Relaxed surfaces of TiTa3Ba4O12 (P4/mmm)

Miller indices refer to the conventional cell with roughly a = 4.1 Å, c = 16.4 Å. A slab's termination, or an adsorbate's site, needn't be the most stable one. Unless it was free, the lattice is the bulk crystal's, which may come from another functional.

A (001) slab (8 Ba, 24 O, 6 Ta and 2 Ti atoms, net moment 1.8 μB), relaxed in r2SCAN with the first 18 atoms held:
40
Lattice="5.7578 0 0 0 5.7578 0 0 0 32.1277" pbc="T T F"
Ta 0 0 13.842
Ta 2.879 2.879 13.842
O 1.439 1.439 13.888
O 4.318 1.439 13.888
O 1.439 4.318 13.888
O 4.318 4.318 13.888
O 0 0 15.908
Ba 2.879 0 15.897
Ba 0 2.879 15.897
O 2.879 2.879 15.908
Ta 0 0 17.963
O 1.439 1.439 17.963
O 4.318 1.439 17.963
Ta 2.879 2.879 17.963
O 1.439 4.318 17.963
O 4.318 4.318 17.963
O 0 0 20.017
O 2.879 2.879 20.017
Ba 2.879 0 7.986
O 1.474 1.405 9.759
O 4.284 1.405 9.759
O 1.474 4.353 9.759
O 4.284 4.353 9.759
Ti 0 0 9.865
Ti 2.879 2.879 9.865
Ba 0 2.879 11.554
Ba 2.879 0 11.726
O 0 0 11.858
O 2.879 2.879 11.858
Ba 2.879 0 20.141
Ba 0 2.879 20.07
O 1.404 1.475 22.038
O 4.354 1.475 22.038
O 1.404 4.283 22.038
O 4.354 4.283 22.038
Ta 0 0 22.233
Ta 2.879 2.879 22.233
O 0 0 24.048
O 2.879 2.879 24.048
Ba 0 2.879 24.199

A (001) slab (4 Ba, 12 O, 3 Ta and 1 Ti atoms), relaxed in r2SCAN with the first 10 atoms held:
20
Lattice="4.0714 0 0 0 4.0714 0 0 0 30.1189" pbc="T T F"
Ti 0 0 11.989
O 2.036 0 11.989
O 0 2.036 11.989
Ba 2.036 2.036 13.888
O 0 0 14.062
Ta 0 0 16.032
O 2.036 0 16.079
O 0 2.036 16.079
O 0 0 18.099
Ba 2.036 2.036 18.088
O 2.036 0 7.926
O 0 2.036 7.926
Ta 0 0 8.044
O 0 0 9.921
Ba 2.036 2.036 10.045
Ta 0 0 20.172
O 2.036 0 20.158
O 0 2.036 20.158
O 0 0 22.132
Ba 2.036 2.036 22.207

A (101) slab (12 Ba, 36 O, 9 Ta and 3 Ti atoms, net moment 2.6 μB), relaxed in r2SCAN with the first 25 atoms held:
60
Lattice="4.0714 0 0 0 16.8277 0 0 0 27.1514" pbc="T T F"
O 0 12.847 11.349
Ba 2.036 4.439 11.351
O 0 6.444 11.85
Ti 0 14.858 11.85
O 2.036 14.858 11.85
O 0 0.041 12.352
Ba 2.036 8.448 12.35
Ta 0 1.953 12.829
O 2.036 1.998 12.84
O 0 10.397 12.836
O 0 3.958 13.329
Ba 2.036 12.523 13.366
Ta 0 5.951 13.826
O 2.036 5.951 13.826
O 0 14.365 13.826
O 0 7.944 14.323
Ba 2.036 16.207 14.285
O 0 1.505 14.815
Ta 0 9.95 14.823
O 2.036 9.905 14.811
Ba 2.036 3.454 15.301
O 0 11.862 15.299
O 0 5.459 15.801
Ti 0 13.873 15.801
O 2.036 13.873 15.801
O 2.036 15.848 7.952
O 0 7.701 8.081
Ti 0 16.074 8.066
O 0 1.159 8.337
Ba 2.036 9.339 8.382
O 2.036 3.023 8.94
O 0 11.306 8.949
Ta 0 2.981 9.001
O 0 4.956 9.39
Ba 2.036 13.459 9.396
Ta 0 6.913 9.761
O 0 15.29 9.78
O 2.036 6.953 9.933
Ba 2.036 0.409 10.349
O 0 8.917 10.462
O 0 2.491 10.845
Ta 0 10.927 10.83
O 2.036 10.889 10.866
Ba 2.036 7.412 16.308
O 0 15.894 16.267
Ta 0 0.977 16.799
O 2.036 1.015 16.783
O 0 9.335 16.768
O 0 2.982 17.274
Ba 2.036 11.617 17.573
O 0 13.54 17.689
O 2.036 4.894 17.793
Ta 0 5.027 17.798
Ba 2.036 15.282 18.133
O 0 6.869 18.327
Ta 0 8.947 18.643
O 0 0.543 18.686
O 2.036 8.806 18.671
Ba 2.036 2.467 19.204
O 0 10.668 19.229

A (100) slab (12 Ba, 36 O, 9 Ta and 3 Ti atoms, net moment 1.8 μB), relaxed in r2SCAN with the first 20 atoms held:
60
Lattice="4.0714 0 0 0 16.3277 0 0 0 25.9784" pbc="T T F"
Ti 0 0 11.971
O 2.036 0 11.971
O 0 2.072 11.971
Ta 0 4.043 11.971
O 2.036 4.089 11.971
O 0 6.11 11.971
Ta 0 8.164 11.971
O 2.036 8.164 11.971
O 0 10.218 11.971
O 2.036 12.238 11.971
Ta 0 12.285 11.971
O 0 14.255 11.971
O 0 0 14.007
Ba 2.036 1.899 14.007
O 0 4.089 14.007
Ba 2.036 6.098 14.007
O 0 8.164 14.007
Ba 2.036 10.23 14.007
O 0 12.238 14.007
Ba 2.036 14.429 14.007
O 2.036 0 7.938
O 0 2.14 7.919
O 2.036 4.127 7.924
O 0 6.141 7.898
O 2.036 8.164 7.908
O 0 10.187 7.898
O 2.036 12.201 7.924
O 0 14.187 7.919
Ti 0 0 8.012
Ta 0 4.049 8.009
Ta 0 8.164 7.991
Ta 0 12.279 8.009
O 0 0 9.943
Ba 2.036 1.903 9.873
O 0 4.121 9.925
Ba 2.036 6.111 9.879
O 0 8.164 9.917
Ba 2.036 10.217 9.879
O 0 12.206 9.925
Ba 2.036 14.425 9.873
Ti 0 0 16.046
O 0 6.121 16.031
O 2.036 8.164 16.041
O 0 10.206 16.031
O 2.036 0 16.056
O 0 2.073 16.068
Ta 0 4.053 16.072
O 2.036 4.084 16.051
Ta 0 8.164 16.062
O 2.036 12.244 16.051
Ta 0 12.275 16.072
O 0 14.255 16.068
O 0 0 17.98
Ba 2.036 1.891 18.005
O 0 4.162 18.003
O 0 8.164 17.997
O 0 12.166 18.003
Ba 2.036 14.436 18.005
Ba 2.036 6.096 18.102
Ba 2.036 10.232 18.102

A (103) slab (16 Ba, 48 O, 12 Ta and 4 Ti atoms, net moment 3.7 μB), relaxed in r2SCAN with the first 30 atoms held:
80
Lattice="4.0714 0 0 0 20.3906 0 0 0 28.4409" pbc="T T F"
Ba 2.036 6.972 11.998
O 0 17.172 12.002
Ta 0 4.098 12.391
O 2.036 4.098 12.391
O 0 14.294 12.391
Ba 2.036 1.225 12.783
O 0 11.415 12.779
O 0 8.58 13.201
Ta 0 18.75 13.182
O 2.036 18.788 13.21
Ba 2.036 15.814 13.528
O 0 5.743 13.621
O 0 2.879 14.021
Ti 0 13.074 14.021
O 2.036 13.074 14.021
O 0 0.015 14.42
Ba 2.036 10.335 14.513
O 2.036 7.361 14.831
O 0 17.568 14.84
Ta 0 7.398 14.859
Ba 2.036 4.533 15.258
O 0 14.734 15.262
Ta 0 1.66 15.651
O 2.036 1.66 15.651
O 0 11.855 15.651
O 0 8.976 16.039
Ba 2.036 19.177 16.043
Ta 0 16.312 16.442
O 0 6.142 16.461
O 2.036 16.349 16.47
O 0 5.119 7.931
Ba 2.036 15.193 8.078
O 0 2.043 8.444
O 2.036 12.275 8.441
Ba 2.036 9.312 8.519
Ta 0 12.278 8.521
Ba 2.036 3.566 8.805
O 0 19.598 8.984
Ta 0 6.451 9.148
O 2.036 6.634 9.218
O 0 16.54 9.157
O 0 13.905 9.501
Ta 0 0.831 9.816
O 0 10.926 9.893
O 2.036 0.887 10.09
Ba 2.036 18.37 10.106
O 0 8.224 10.408
O 2.036 15.511 10.77
Ti 0 15.588 10.754
O 0 5.413 10.856
O 0 2.518 11.265
Ba 2.036 12.774 11.332
Ta 0 9.81 11.591
O 2.036 9.815 11.575
O 0 20.026 11.697
O 0 3.304 16.747
Ba 2.036 13.35 16.651
O 0 0.442 17.178
Ti 0 10.549 17.361
O 2.036 10.612 17.406
O 0 17.96 17.508
Ba 2.036 7.706 17.734
O 2.036 4.841 17.982
Ta 0 4.787 18.215
O 0 15.292 18.197
O 2.036 19.466 18.756
O 0 9.263 19.016
Ta 0 19.502 19.026
Ba 2.036 1.989 19.101
O 0 11.861 19.154
O 0 6.408 19.253
Ta 0 13.718 19.335
O 2.036 13.789 19.437
O 0 3.578 19.549
Ba 2.036 16.743 19.633
O 0 0.63 20.018
Ti 0 7.97 20.319
Ba 2.036 10.741 20.276
O 0 18.136 20.268
O 2.036 8.102 20.52
